Relaxed crystal structures

La2InTe (R-3m), relaxed in r2SCAN:
{"group": "R-3m", "cell": {"a": 4.447, "c": 24.573}, "sites": [["La", "6c", 0, 0, 0.2489], ["In", "3a", 0, 0, 0], ["Te", "3b", 0, 0, 0.5]]}

CuInSnSe4 (Imma), relaxed in r2SCAN:
{"group": "Imma", "cell": {"a": 7.851, "b": 7.809, "c": 11.05}, "sites": [["In", "4a", 0, 0, 0], ["Sn", "4d", 0.25, 0.25, 0.75], ["Cu", "4e", 0, 0.25, 0.3837], ["Se", "8h", 0, 0.9964, 0.2508], ["Se", "8i", 0.2562, 0.25, 0.5052]]}
